Relaxed structures from a DFT study of these cases:
- an O vacancy with added 2 F near the interface of amorphous Al2O3 on amorphous InGaZnO4
- an O vacancy near the interface of amorphous Al2O3 on amorphous InGaZnO4

They can include metastable forms and reference structures, such as a clean host or a free molecule. Learned potentials proposed many of the starting structures, and made any amorphous part.

A periodic cell (Al52F2Ga20In20O157Zn20), relaxed in r2SCAN:
271
Lattice="11 0 0 0 11 0 0 0 25.6374" pbc="T T T"
O 7.575 9.48 0.21
O 0.281 9.919 0.239
Ga 8.301 3.756 0.31
In 2.571 3.946 0.496
Zn 6.958 0.253 0.676
Zn 3.559 0.537 0.687
O 5.713 7.187 0.664
In 9.413 9.086 1.037
Ga 5.693 5.298 1.066
O 8.972 5.328 1.099
In 3.58 7.51 1.069
O 1.392 7.723 1.133
O 5.85 3.227 1.164
In 10.953 6.144 1.177
O 3.839 5.385 1.31
O 3.095 2.199 1.643
O 9.092 2.657 1.592
Zn 10.993 2.893 1.64
O 3.349 9.809 1.595
O 0.418 0.971 1.738
Zn 1.472 9.645 1.836
O 0.939 4.467 2.174
O 5.826 0.28 2.343
O 8.794 10.608 2.431
O 9.648 7.548 2.522
Ga 5.79 2.113 2.558
O 6.389 5.539 2.853
Zn 8.448 5.815 2.957
Ga 10.368 0.295 3.071
O 4.291 7.687 3.078
Ga 2.842 2.013 3.437
Zn 8.859 2.869 3.492
O 0.4 9.725 3.488
In 4.267 9.867 3.494
O 1.042 6.696 3.692
O 7.161 2.095 3.797
O 4.595 2.673 3.883
Zn 4.98 4.684 3.959
Ga 1.327 4.855 3.975
Ga 10.74 7.976 3.959
In 7.375 10.915 4.096
O 2.903 0.351 4.168
O 9.386 4.535 4.24
Zn 2.866 7.095 4.246
O 1.613 2.989 4.337
In 6.032 7.305 4.262
O 6.032 9.373 4.444
O 10.098 1.453 4.47
O 3.199 5.168 4.565
O 7.94 6.863 4.936
Zn 1.59 10.176 5.04
O 2.936 8.811 5.1
O 8.765 10.039 5.431
Ga 5.735 2.422 5.482
O 6.18 4.233 5.509
Zn 0.137 2.932 5.647
O 10.658 8.109 5.76
O 6.626 0.9 5.913
O 0.857 4.896 5.905
In 8.303 4.968 5.94
O 5.059 6.803 6.09
In 2.804 4.058 6.402
In 9.775 0.513 6.451
In 8.663 8.201 6.521
O 4.166 2.347 6.568
Zn 0.283 6.521 6.749
O 0.806 10.713 6.729
In 3.864 8.273 6.894
O 9.754 2.598 7.013
Zn 2.757 0.919 7.057
O 1.523 2.504 7.144
O 4.186 10.398 7.197
Zn 5.669 5.356 7.318
O 9.387 6.293 7.359
O 1.73 7.647 7.606
In 6.399 10.791 7.611
O 7.073 8.774 7.737
O 7.458 4.396 7.755
Ga 0.816 9.27 7.922
O 8.456 0.393 8.109
O 4.021 4.493 8.067
In 8.112 2.531 8.48
Ga 4.426 2.662 8.532
O 6.107 1.875 8.622
O 10.159 9.05 8.739
In 0.259 2.986 8.763
Zn 8.514 5.52 9.012
O 4.231 8.318 8.964
O 3.333 1.147 9.059
Ga 3.932 10.243 9.094
O 5.977 6.048 9.21
O 2.07 9.744 9.253
O 10.981 1.095 9.559
O 9.461 3.81 9.604
Zn 2.297 7.624 9.574
In 6.324 8.093 9.57
O 5.737 10.387 9.702
In 9.391 10.868 9.944
O 1.654 3.943 9.96
Zn 1.657 0.413 10.2
Ga 4.706 5.206 10.213
O 8.337 6.985 10.291
Ga 9.951 7.923 10.296
O 4.536 3.347 10.37
O 0.509 6.995 10.417
Zn 6.144 1.224 10.505
O 8.119 1.486 10.565
O 3.279 6.409 10.716
Ga 2.849 3.064 11.129
O 9.398 9.352 11.397
In 1.154 5.344 11.538
In 9.165 2.914 11.617
F 0.892 10.073 11.568
O 2.256 1.462 11.693
O 5.911 8.303 11.672
F 3.519 9.746 11.92
O 5.45 5.673 11.998
Zn 7.481 6.257 12.049
Ga 4.43 7.222 11.998
O 5.47 0.927 12.248
O 10.913 3.638 12.27
O 7.965 4.415 12.361
Zn 5.572 10.048 12.368
O 2.768 4.278 12.49
O 10.273 0.793 12.847
Ga 10.487 9.823 12.888
Ga 1.07 1.331 13.054
O 3.442 7.596 13.433
Ga 2.424 9.242 13.373
Zn 4.323 4.686 13.455
O 0.559 5.703 13.539
O 0.707 8.44 13.458
Ga 5.995 1.792 13.725
O 8.226 7.068 13.708
O 7.871 2.134 13.88
O 5.758 3.563 13.94
Al 7.565 3.949 14.013
Al 0.07 4.089 14.037
O 1.608 10.832 14.004
O 6.427 10.007 14.196
O 0.967 2.589 14.318
Ga 7.22 8.366 14.434
O 9.454 9.844 14.458
Al 0.659 7.075 14.561
O 9.402 4.261 14.779
In 9.325 0.952 14.854
O 7.197 5.253 15.201
O 3.166 9.281 15.178
O 4.082 5.679 15.256
Al 3.697 7.545 15.315
O 5.32 1.333 15.429
Al 8.837 6.019 15.367
O 5.703 7.553 15.414
O 10.207 7.19 15.548
O 1.998 6.813 15.628
O 3.048 3.402 15.836
Al 1.955 10.436 15.752
Al 6.218 10.846 15.779
Al 9.799 8.888 15.921
O 0.655 4.325 16.024
Al 2.43 5.082 16.045
Al 5.685 5.721 15.998
Al 1.365 2.567 16.074
O 8.059 8.429 16.194
O 7.85 0.302 16.289
O 10.458 1.986 16.343
O 2.155 1.032 16.358
Al 4.569 2.725 16.422
O 0.386 9.668 16.37
Al 9.766 3.651 16.675
O 5.609 4.098 16.9
O 5.525 9.713 16.906
O 8.922 5.229 17.105
Al 6.52 8.162 17.055
O 8.037 2.878 17.177
O 3.894 7.649 17.315
Al 7.264 4.446 17.539
O 6.553 6.364 17.515
O 2.654 10.161 17.685
Al 7.887 1.236 17.791
O 2.473 5.244 17.822
O 4.234 1.89 17.935
Al 4.118 9.299 17.855
O 1.476 2.619 18.079
Al 0.885 9.596 18.102
Al 2.57 1.071 18.173
Al 2.682 6.887 18.363
O 10.275 3.545 18.489
O 1.326 7.965 18.57
O 6.48 0.584 18.652
Al 1.145 4.344 18.658
O 10.154 9.123 18.654
O 9.31 0.889 18.783
Al 10.866 1.852 18.752
O 6.815 8.502 18.789
O 0.834 0.241 18.851
O 0.109 5.762 18.944
Al 9.434 5.062 19.236
Al 7.216 6.764 19.21
O 7.49 4.735 19.319
Al 10.66 7.457 19.32
O 8.941 6.832 19.423
Al 5.088 1.523 19.473
O 4.537 9.345 19.627
Al 9.45 10.364 19.69
Al 6.372 9.99 19.793
O 3.275 0.894 19.921
O 3.449 6.746 19.953
O 1.897 4.252 20.348
O 5.947 6.383 20.397
O 0.439 1.946 20.499
O 5.973 2.799 20.462
O 7.963 10.259 20.546
Al 0.98 0.214 20.744
Al 4.845 7.77 20.746
Al 6.16 4.612 20.778
O 5.527 0.355 20.874
O 2.048 9.754 20.859
O 9.784 4.682 20.961
O 0.1 7.487 21.043
Al 3.742 10.47 20.959
Al 2.959 5.485 21.076
O 10.426 10.425 21.113
Al 1.325 3.024 21.501
O 6.195 8.793 21.466
O 4.38 4.576 21.646
Al 6.588 1.65 21.82
Al 0.058 5.783 21.827
Al 1.657 8.177 21.789
O 3.616 8.254 22.012
Al 7.581 9.627 22.149
O 1.833 6.29 22.17
O 8.258 2.334 22.253
O 7.187 4.847 22.302
Al 8.864 4.186 22.394
O 2.706 2.459 22.514
O 1.011 0.476 22.557
O 0.475 4.004 22.657
O 3.863 10.927 22.774
Al 4.152 3.379 22.926
Al 10.606 10.255 22.889
O 6.967 0.106 23.016
O 9.055 9.086 22.997
O 5.612 2.401 23.133
O 9.783 5.936 23.101
Al 2.479 0.863 23.325
O 0.764 8.87 23.288
O 5.023 6.436 23.62
Al 4.145 7.907 23.637
Al 6.581 5.759 23.703
Al 9.279 7.466 23.76
Al 5.341 10.823 23.756
Al 8.706 1.727 23.874
O 9.998 0.538 24.201
O 9.32 3.54 24.201
O 7.579 7.166 24.188
Al 0.102 3.953 24.34
O 5.355 9.119 24.261
O 4.064 3.482 24.692
O 2.827 8.048 24.766
O 2.155 0.541 24.984
Al 5.716 2.642 25.02
Al 1.044 8.397 25.017
O 6.703 4.611 25.094
O 5.199 0.812 25.238
O 7.504 1.954 25.181
O 0.996 5.166 25.223
O 10.267 7.666 25.228
Al 6.559 8.218 25.201
O 0.596 2.588 25.344
Al 0.448 0.753 25.507

A periodic cell (Al52F2Ga20In20O157Zn20), relaxed in r2SCAN:
271
Lattice="11 0 0 0 11 0 0 0 25.6374" pbc="T T T"
O 7.584 9.481 0.241
Ga 8.287 3.744 0.322
O 0.278 9.918 0.253
In 2.571 3.952 0.502
Zn 6.911 0.246 0.648
Zn 3.557 0.533 0.678
O 5.709 7.186 0.659
Ga 5.698 5.302 1.089
O 8.972 5.323 1.085
In 3.58 7.511 1.085
O 1.391 7.713 1.128
In 9.418 9.084 1.089
O 5.868 3.227 1.181
In 10.953 6.136 1.159
O 3.843 5.387 1.323
O 3.099 2.203 1.627
O 9.075 2.654 1.615
O 3.367 9.786 1.57
Zn 10.979 2.888 1.651
O 0.411 0.968 1.759
Zn 1.492 9.636 1.836
O 0.936 4.465 2.175
O 5.807 0.279 2.302
O 8.847 10.552 2.549
Ga 5.829 2.095 2.57
O 9.686 7.515 2.552
O 6.417 5.551 2.873
Zn 8.472 5.785 2.953
Ga 10.422 0.286 3.14
O 4.344 7.695 3.096
Ga 2.884 2.012 3.424
In 4.352 9.874 3.448
Zn 8.88 2.825 3.532
O 0.454 9.703 3.504
O 1.127 6.701 3.711
O 7.179 2.038 3.829
O 4.633 2.666 3.892
Zn 5.026 4.678 3.992
Ga 1.374 4.849 3.965
Ga 10.8 7.95 3.977
O 2.963 0.333 4.102
O 9.357 4.522 4.244
In 7.483 10.914 4.23
O 1.655 2.973 4.338
Zn 2.94 7.108 4.313
In 6.093 7.327 4.3
O 6.105 9.395 4.434
O 10.11 1.43 4.542
O 3.239 5.162 4.579
O 7.979 6.896 5.031
Zn 1.685 10.173 5.005
O 3.043 8.828 5.158
Ga 5.75 2.384 5.514
O 6.199 4.198 5.542
O 8.822 10.061 5.632
Zn 0.144 2.881 5.653
O 10.74 8.092 5.78
O 0.858 4.846 5.867
O 6.706 0.921 6.018
In 8.307 4.974 5.957
O 5.106 6.794 6.115
In 2.806 4.018 6.378
O 4.147 2.295 6.563
In 9.847 0.483 6.699
Zn 0.34 6.467 6.729
In 8.76 8.205 6.667
O 0.92 10.71 6.707
In 3.971 8.28 6.961
Zn 2.724 0.874 7.122
O 9.768 2.578 7.081
O 1.521 2.499 7.169
Zn 5.684 5.341 7.343
O 4.306 10.384 7.299
O 9.462 6.229 7.368
O 1.839 7.557 7.57
In 6.473 10.809 7.738
O 7.467 4.407 7.793
O 7.07 8.779 7.818
Ga 0.872 9.169 7.773
O 4.019 4.472 8.055
O 8.489 0.39 8.361
In 8.097 2.538 8.525
Ga 4.385 2.642 8.514
O 10.184 8.888 8.473
O 6.071 1.867 8.624
In 0.284 2.968 8.811
Zn 8.601 5.483 9.008
O 3.317 1.124 9.093
O 4.273 8.322 9.08
O 5.932 6.06 9.241
O 2.068 9.679 9.166
Ga 3.949 10.236 9.17
O 0.001 1.001 9.453
O 9.491 3.802 9.649
Zn 2.246 7.604 9.564
In 6.341 8.088 9.644
O 1.671 3.942 9.99
O 5.697 10.409 9.963
Ga 9.965 7.947 10.074
Zn 1.604 0.249 10.22
Ga 4.644 5.206 10.198
O 8.32 7.016 10.196
In 9.388 0.175 10.405
O 4.51 3.34 10.371
O 0.468 6.966 10.403
Zn 6.004 1.452 10.557
O 7.95 1.705 10.64
O 3.211 6.38 10.711
Ga 2.818 3 11.154
O 9.395 9.307 11.254
In 1.152 5.344 11.596
F 1.012 9.816 11.588
O 2.135 1.41 11.652
In 9.158 3 11.709
F 3.462 9.687 11.843
Zn 7.527 6.305 11.947
O 5.424 5.76 11.98
Ga 4.287 7.249 12.011
O 5.814 8.377 12.003
Zn 5.33 10.318 12.199
O 5.225 1.221 12.271
O 10.959 3.675 12.283
O 10.057 1.014 12.498
O 2.783 4.223 12.517
O 8.094 4.594 12.454
Ga 0.87 1.239 12.947
Ga 9.726 8.927 13.039
O 8.257 7.712 13.243
Ga 2.063 9.219 13.177
O 3.132 7.551 13.346
Zn 4.344 4.701 13.412
O 0.409 8.271 13.501
O 0.544 5.624 13.638
Ga 5.97 1.979 13.717
O 7.821 2.184 13.781
Ga 6.676 8.412 13.828
O 1.456 10.809 13.946
O 5.875 3.779 14.057
Al 0.032 4.006 14.085
Al 7.724 4.077 14.095
O 6.318 10.19 14.055
O 0.791 2.41 14.336
O 9.443 9.968 14.525
Al 0.559 6.975 14.679
In 9.331 1.073 14.766
O 9.396 3.849 14.866
O 7.399 5.6 15.053
O 3.047 9.263 15.068
O 4.074 5.732 15.213
Al 3.565 7.566 15.238
O 5.662 7.624 15.219
O 5.33 1.437 15.402
Al 1.909 10.453 15.647
O 1.946 6.79 15.697
O 10.147 7.238 15.679
Al 6.199 10.917 15.673
O 3.048 3.401 15.764
Al 5.752 5.731 15.817
O 0.661 4.27 16.005
Al 2.426 5.059 16.029
Al 9.774 9.007 16.001
Al 1.361 2.518 16.058
Al 8.568 6.512 16.081
O 7.839 0.303 16.23
O 2.218 1.016 16.314
O 8.112 8.293 16.303
Al 4.564 2.762 16.396
O 0.394 9.708 16.371
O 10.476 1.888 16.495
Al 9.742 3.577 16.676
O 5.663 4.151 16.78
O 5.492 9.764 16.789
Al 6.461 8.239 16.946
O 8.001 2.825 17.232
O 8.875 5.153 17.205
O 3.93 7.67 17.267
O 6.626 6.419 17.359
Al 7.214 4.346 17.623
O 2.678 10.175 17.693
Al 7.87 1.162 17.774
O 2.487 5.224 17.808
Al 4.138 9.321 17.829
O 4.257 1.962 17.926
O 1.502 2.608 18.043
Al 2.595 1.073 18.143
Al 0.929 9.602 18.079
Al 2.701 6.886 18.309
O 10.279 3.532 18.487
O 1.339 7.959 18.533
O 6.449 0.547 18.636
Al 10.85 1.811 18.642
Al 1.136 4.324 18.636
O 10.161 9.117 18.602
O 6.722 8.518 18.716
O 0.835 0.231 18.831
O 9.284 0.845 18.778
O 0.094 5.761 18.886
Al 9.428 5.062 19.208
Al 7.177 6.806 19.157
O 7.425 4.763 19.332
O 8.915 6.848 19.324
Al 10.67 7.456 19.273
Al 5.087 1.534 19.465
O 4.517 9.36 19.618
Al 9.448 10.331 19.675
Al 6.348 9.988 19.788
O 3.3 0.91 19.884
O 3.426 6.752 19.925
O 1.865 4.257 20.334
O 0.425 1.944 20.445
O 5.967 2.816 20.449
O 5.917 6.408 20.35
O 7.956 10.195 20.515
Al 0.947 0.223 20.722
Al 4.81 7.783 20.73
Al 6.128 4.64 20.79
O 2.037 9.774 20.849
O 5.532 0.37 20.871
O 9.747 4.724 20.939
Al 3.727 10.493 20.938
O 0.086 7.491 21.002
Al 2.929 5.493 21.052
O 10.412 10.407 21.103
Al 1.287 3.016 21.476
O 6.166 8.796 21.454
O 4.357 4.59 21.63
Al 6.578 1.671 21.816
Al 0.035 5.797 21.813
Al 1.641 8.188 21.776
O 3.589 8.245 22.007
Al 7.564 9.622 22.138
O 8.25 2.349 22.249
O 1.804 6.291 22.153
O 7.172 4.869 22.299
Al 8.855 4.204 22.39
O 0.987 0.493 22.537
O 2.681 2.475 22.504
O 0.42 3.99 22.635
O 3.844 10.938 22.755
Al 4.13 3.392 22.92
Al 10.59 10.26 22.884
O 6.958 0.111 22.999
O 9.037 9.088 22.993
O 5.6 2.424 23.121
O 9.769 5.954 23.092
Al 2.456 0.871 23.314
O 0.749 8.873 23.28
O 5.013 6.439 23.606
Al 4.136 7.911 23.634
Al 6.569 5.766 23.715
Al 5.327 10.83 23.733
Al 9.267 7.476 23.772
Al 8.701 1.736 23.871
O 9.988 0.537 24.197
O 9.304 3.547 24.203
O 7.569 7.173 24.197
Al 0.092 3.936 24.333
O 5.357 9.127 24.253
O 4.054 3.493 24.688
O 2.822 8.051 24.765
O 2.141 0.541 24.974
Al 5.709 2.661 25.017
Al 1.04 8.401 25.016
O 6.688 4.608 25.096
O 5.183 0.823 25.208
O 7.495 1.955 25.175
O 0.995 5.15 25.208
O 10.258 7.674 25.237
Al 6.559 8.231 25.212
O 0.57 2.578 25.352
Al 0.438 0.748 25.521

A periodic cell (Al52F2Ga20In20O157Zn20), relaxed in r2SCAN:
271
Lattice="11 0 0 0 11 0 0 0 25.6374" pbc="T T T"
O 7.576 9.483 0.212
O 0.286 9.915 0.215
Ga 8.302 3.754 0.305
In 2.569 3.955 0.486
Zn 6.968 0.261 0.682
Zn 3.566 0.547 0.691
O 5.709 7.183 0.656
In 9.416 9.092 1.037
Ga 5.691 5.297 1.072
O 8.966 5.329 1.091
In 3.579 7.513 1.074
O 1.39 7.722 1.135
O 5.839 3.233 1.162
In 10.947 6.145 1.184
O 3.837 5.387 1.31
O 3.089 2.215 1.633
O 9.095 2.659 1.586
Zn 10.997 2.89 1.628
O 3.352 9.805 1.577
O 0.414 0.966 1.721
Zn 1.473 9.658 1.82
O 0.933 4.468 2.172
O 5.819 0.289 2.336
O 8.784 10.619 2.42
O 9.638 7.552 2.525
Ga 5.789 2.122 2.558
O 6.389 5.55 2.856
Zn 8.441 5.824 2.948
Ga 10.359 0.307 3.059
O 4.297 7.692 3.078
Ga 2.84 2.035 3.427
Zn 8.858 2.883 3.486
O 0.39 9.733 3.466
In 4.272 9.875 3.474
O 1.036 6.708 3.687
O 7.164 2.102 3.786
O 4.592 2.688 3.877
Zn 4.975 4.7 3.961
Ga 1.325 4.865 3.967
Ga 10.735 7.989 3.956
O 2.904 0.36 4.114
In 7.371 10.93 4.095
O 9.368 4.553 4.235
Zn 2.861 7.111 4.244
O 1.614 2.998 4.343
In 6.033 7.322 4.273
O 6.027 9.389 4.443
O 10.095 1.468 4.455
O 3.192 5.185 4.558
O 7.937 6.89 4.956
Zn 1.597 10.213 4.997
O 2.933 8.835 5.081
O 8.76 10.053 5.428
Ga 5.708 2.435 5.489
O 6.166 4.242 5.511
Zn 0.12 2.951 5.649
O 10.663 8.136 5.757
O 6.617 0.92 5.907
O 0.843 4.905 5.884
In 8.284 4.989 5.933
O 5.048 6.823 6.093
In 9.761 0.534 6.44
In 2.784 4.07 6.393
In 8.67 8.23 6.548
O 4.132 2.354 6.558
Zn 0.285 6.531 6.722
O 0.81 10.756 6.681
In 3.863 8.31 6.879
O 9.733 2.604 7.004
Zn 2.706 0.943 7.087
O 1.492 2.528 7.149
O 4.159 10.436 7.19
Zn 5.648 5.381 7.333
O 9.403 6.302 7.352
O 1.736 7.66 7.566
In 6.376 10.818 7.608
O 7.04 8.798 7.726
O 7.439 4.428 7.754
Ga 0.811 9.284 7.828
O 8.442 0.406 8.106
O 3.998 4.51 8.051
In 8.087 2.546 8.461
Ga 4.4 2.689 8.521
O 6.082 1.904 8.588
O 10.13 9.058 8.597
In 0.263 2.97 8.798
Zn 8.547 5.492 8.992
O 4.195 8.363 8.959
O 3.307 1.187 9.09
Ga 3.899 10.296 9.084
O 5.92 6.078 9.224
O 2.03 9.768 9.193
Zn 2.28 7.665 9.538
O 10.992 1.066 9.584
O 9.447 3.783 9.592
In 6.274 8.127 9.555
O 5.705 10.434 9.693
O 1.676 3.948 9.943
In 9.353 10.927 9.959
Ga 9.954 7.904 10.089
Ga 4.671 5.23 10.245
O 8.324 7.01 10.181
Zn 1.592 0.286 10.33
O 4.532 3.365 10.367
O 0.502 7.001 10.368
Zn 6.09 1.277 10.488
O 8.06 1.516 10.548
O 3.238 6.443 10.714
Ga 2.829 3.016 11.1
O 9.464 9.319 11.252
In 1.24 5.41 11.531
In 9.163 2.894 11.639
O 2.155 1.465 11.727
O 5.848 8.374 11.653
F 1.105 9.82 11.652
Zn 7.467 6.351 11.934
O 5.432 5.768 12.007
Ga 4.366 7.309 12.002
F 3.56 9.81 11.997
O 10.874 3.85 12.148
O 5.454 1.036 12.256
O 8.047 4.546 12.345
O 2.8 4.263 12.441
Zn 5.519 10.135 12.387
O 10.114 1.194 12.773
Ga 9.83 8.918 13.004
Ga 0.941 1.342 13.085
O 8.351 7.664 13.242
Ga 2.162 9.293 13.237
Zn 4.289 4.758 13.437
O 3.251 7.592 13.38
O 0.508 8.303 13.519
Ga 5.983 1.925 13.716
O 0.727 5.647 13.679
O 7.836 2.269 13.911
Al 0.011 4.093 13.878
O 5.783 3.717 13.951
Al 7.58 4.083 13.963
O 1.457 10.866 14.027
O 6.413 10.088 14.175
O 0.961 2.7 14.322
Ga 7.185 8.433 14.419
O 9.428 9.877 14.514
Al 0.671 7.021 14.688
In 9.302 0.985 14.759
O 9.485 4.288 14.864
O 7.332 5.556 15.003
O 3.058 9.287 15.097
O 4.099 5.735 15.249
Al 3.643 7.593 15.265
O 5.695 7.608 15.333
O 5.32 1.401 15.401
Al 8.957 5.895 15.648
O 10.155 7.188 15.607
Al 1.909 10.459 15.715
O 3.053 3.425 15.835
O 1.999 6.82 15.762
Al 6.205 10.904 15.752
Al 5.761 5.765 15.904
Al 9.762 8.936 16.022
Al 1.352 2.569 16.089
Al 2.486 5.092 16.108
O 8.02 8.425 16.171
O 7.854 0.307 16.257
O 2.182 1.045 16.342
O 10.459 1.934 16.297
Al 4.575 2.747 16.405
O 0.687 4.291 16.433
O 0.378 9.666 16.39
Al 9.787 3.533 16.769
O 5.697 4.114 16.756
O 5.512 9.755 16.87
Al 6.473 8.182 17.036
O 8.026 2.82 17.237
O 8.883 5.114 17.22
O 3.949 7.694 17.307
O 6.565 6.368 17.466
Al 7.223 4.348 17.642
O 2.659 10.175 17.683
Al 7.907 1.166 17.799
O 4.269 1.932 17.931
O 2.604 5.245 17.877
Al 4.134 9.339 17.862
O 1.481 2.544 18.142
Al 0.91 9.579 18.106
Al 2.598 1.068 18.169
Al 2.737 6.91 18.354
Al 1.131 4.341 18.486
O 10.238 3.457 18.567
O 1.344 7.947 18.565
O 10.137 9.072 18.598
O 6.485 0.549 18.655
O 9.33 0.828 18.786
Al 10.889 1.806 18.847
O 0.073 5.735 18.847
O 6.808 8.504 18.764
O 0.828 0.187 18.904
Al 7.205 6.769 19.192
Al 9.436 5.024 19.261
Al 10.668 7.413 19.29
O 7.451 4.717 19.363
O 8.93 6.802 19.412
Al 5.101 1.51 19.476
O 4.552 9.348 19.632
Al 9.469 10.303 19.689
Al 6.382 9.977 19.807
O 3.326 0.871 19.894
O 3.452 6.776 19.966
O 1.845 4.274 20.3
O 5.94 6.387 20.385
O 5.968 2.795 20.461
O 7.981 10.222 20.546
O 0.439 1.891 20.573
Al 0.974 0.162 20.785
Al 6.136 4.615 20.799
Al 4.845 7.768 20.761
O 5.554 0.349 20.886
O 2.07 9.735 20.864
O 9.787 4.677 20.976
Al 2.938 5.475 21.032
O 0.121 7.443 21.007
Al 3.759 10.459 20.968
O 10.432 10.351 21.124
Al 1.33 3.049 21.471
O 6.203 8.786 21.468
O 4.36 4.566 21.621
Al 6.586 1.652 21.822
Al 0.077 5.765 21.839
Al 1.671 8.151 21.784
O 3.628 8.266 22.024
O 8.253 2.334 22.249
O 1.854 6.281 22.171
Al 7.586 9.621 22.159
O 7.179 4.849 22.307
Al 8.853 4.184 22.401
O 2.698 2.443 22.487
O 1.015 0.4 22.594
O 0.5 4.013 22.657
O 3.874 10.934 22.775
Al 4.137 3.373 22.913
Al 10.601 10.212 22.91
O 6.979 0.105 23.026
O 9.049 9.07 23.015
O 5.608 2.408 23.127
O 9.793 5.93 23.108
Al 2.48 0.857 23.326
O 0.749 8.81 23.281
O 5.02 6.427 23.605
Al 4.149 7.901 23.644
Al 6.577 5.758 23.712
Al 9.281 7.451 23.775
Al 5.348 10.823 23.763
Al 8.699 1.716 23.869
O 9.988 0.528 24.198
O 9.319 3.537 24.189
O 7.579 7.159 24.197
Al 0.1 3.958 24.334
O 5.361 9.116 24.261
O 4.053 3.483 24.678
O 2.83 8.041 24.769
O 2.165 0.556 24.989
Al 5.712 2.651 25.015
Al 1.046 8.376 25.017
O 6.698 4.604 25.092
O 5.203 0.818 25.236
O 7.503 1.96 25.179
O 0.99 5.17 25.224
O 10.261 7.658 25.244
Al 6.564 8.219 25.207
O 0.589 2.589 25.331
Al 0.449 0.752 25.492
